Relaxed structures: P4/nmm SnO(001) on P4/nmm WO3(001)

2 cells of SnO(001) on 1 of WO3(001), with [1-10] along [100]; the film is strained by −1.3% and −1.3% in the plane and +1.0% along its normal. The learned potential PET-MAD placed the film on the substrate, for up to three pairs of terminations. DFT then relaxed up to 6 Å on each side of the interface, with the rest of the substrate held and the rest of the film rigid, and the same atoms of each slab alone.

The interface (56 O, 20 Sn and 12 W atoms), relaxed in r2SCAN+rVV10:
88
Lattice="5.3025 0 0 0 5.3025 0 0 0 60.48" pbc="T T F"
O 0 2.65 6.699
W 0.006 2.653 8.384
O 1.346 4.006 8.649
O 3.942 3.998 8.649
O 1.351 1.299 8.659
O 3.949 1.298 8.66
W 2.656 0.001 9.075
O 5.3 2.655 10.707
O 2.653 5.3 10.793
W 0 2.651 12.461
O 1.326 1.326 12.718
O 3.977 1.326 12.718
O 1.326 3.977 12.718
O 3.977 3.977 12.718
W 2.651 0 12.974
O 0 2.651 14.629
O 2.651 0 14.728
W 0 2.651 16.381
O 1.326 1.326 16.638
O 3.977 1.326 16.638
O 1.326 3.977 16.638
O 3.977 3.977 16.638
W 2.651 0 16.895
O 0 2.651 18.549
O 2.651 0 18.648
W 0 2.651 20.302
O 1.326 1.326 20.558
O 3.977 1.326 20.558
O 1.326 3.977 20.558
O 3.977 3.977 20.558
W 2.651 0 20.815
O 0 2.651 22.469
O 2.651 0 22.568
W 0 2.651 24.222
O 1.326 1.326 24.479
O 3.977 1.326 24.479
O 1.326 3.977 24.479
O 3.977 3.977 24.479
W 2.651 0 24.761
O 0 2.653 26.4
O 2.652 0 26.519
W 0.001 2.652 28.118
O 4.002 1.35 28.55
O 1.303 1.352 28.551
O 1.302 3.955 28.552
O 4 3.954 28.551
W 2.652 0.001 28.763
O 2.653 0.002 30.498
Sn 0.005 0.004 31.844
Sn 2.657 2.655 31.845
O 1.327 1.334 33.071
O 3.986 1.333 33.071
O 1.325 3.975 33.07
O 3.987 3.977 33.071
Sn 2.656 0.003 34.161
Sn 0.005 2.654 34.181
Sn 0.007 0.006 36.584
Sn 2.659 2.657 36.584
O 1.332 1.33 37.75
O 3.984 1.331 37.751
O 1.333 3.982 37.751
O 3.983 3.982 37.75
Sn 2.659 0.006 38.918
Sn 0.008 2.657 38.918
Sn 0.007 0.006 41.403
Sn 2.659 2.657 41.403
O 1.332 1.33 42.569
O 3.984 1.331 42.57
O 1.333 3.982 42.57
O 3.983 3.982 42.569
Sn 2.659 0.006 43.737
Sn 0.008 2.657 43.737
Sn 0.007 0.006 46.221
Sn 2.659 2.657 46.221
O 1.332 1.33 47.388
O 3.984 1.331 47.389
O 1.333 3.982 47.389
O 3.983 3.982 47.388
Sn 2.659 0.006 48.555
Sn 0.008 2.657 48.555
Sn 0.009 0.014 51.133
Sn 2.66 2.665 51.133
O 1.334 1.34 52.298
O 3.986 1.34 52.304
O 1.335 3.991 52.304
O 3.985 3.991 52.298
Sn 2.661 0.014 53.481
Sn 0.009 2.666 53.481

The strained slab of P4/nmm SnO(001) alone (20 O and 20 Sn atoms), relaxed in r2SCAN+rVV10:
40
Lattice="5.3025 0 0 0 5.3025 0 0 0 35.84" pbc="T T F"
Sn 0.004 0 7.049
Sn 2.655 2.651 7.049
O 1.33 1.326 8.222
O 3.98 1.326 8.222
O 1.33 3.977 8.222
O 3.981 3.977 8.222
Sn 2.655 0 9.391
Sn 0.004 2.651 9.39
Sn 2.655 2.645 11.937
Sn 0.004 5.297 11.937
O 1.328 1.319 13.104
O 3.98 1.32 13.105
O 1.329 3.971 13.105
O 3.98 3.97 13.104
Sn 0.004 2.646 14.271
Sn 2.655 5.297 14.271
Sn 2.655 2.645 16.756
Sn 0.004 5.297 16.756
O 1.328 1.319 17.922
O 3.98 1.32 17.923
O 1.329 3.971 17.923
O 3.98 3.97 17.922
Sn 0.004 2.646 19.09
Sn 2.655 5.297 19.09
Sn 2.655 2.645 21.574
Sn 0.004 5.297 21.574
O 1.328 1.319 22.741
O 3.98 1.32 22.742
O 1.329 3.971 22.742
O 3.98 3.97 22.741
Sn 0.004 2.646 23.909
Sn 2.655 5.297 23.909
Sn 0.006 0.003 26.486
Sn 2.657 2.654 26.486
O 1.33 1.329 27.651
O 3.983 1.328 27.658
O 1.332 3.98 27.658
O 3.981 3.98 27.651
Sn 2.657 0.003 28.834
Sn 0.006 2.654 28.834
